Relaxed crystal structures

Rb2NiH2 (I4/mmm), relaxed in r2SCAN:
{"group": "I4/mmm", "cell": {"a": 4.211, "c": 12.477}, "sites": [["Ni", "2a", 0, 0, 0], ["H", "4e", 0, 0, 0.1252], ["Rb", "4e", 0, 0, 0.3629]]}

Rb2Al2H3 (C2/m), relaxed in r2SCAN:
{"group": "C2/m", "cell": {"a": 14.332, "b": 4.799, "c": 11.291, "beta": 113.61}, "sites": [["Al", "4i", 0.0796, 0, 0.1249], ["Al", "4i", 0.6086, 0, 0.2529], ["H", "4i", 0.1836, 0, 0.0864], ["H", "4i", 0.5258, 0, 0.3269], ["H", "4i", 0.7198, 0, 0.3845], ["Rb", "4i", 0.6323, 0, 0.9392], ["Rb", "4i", 0.3279, 0, 0.3993]]}

Rb2Al2H3 (Pmma), relaxed in r2SCAN:
{"group": "Pmma", "cell": {"a": 4.711, "b": 6.188, "c": 12.284}, "sites": [["Rb", "2e", 0.25, 0, 0.1575], ["Rb", "2f", 0.25, 0.5, 0.6721], ["Al", "2f", 0.25, 0.5, 0.0332], ["Al", "2e", 0.25, 0, 0.4502], ["H", "2f", 0.25, 0.5, 0.1698], ["H", "4k", 0.25, 0.2077, 0.3622]]}
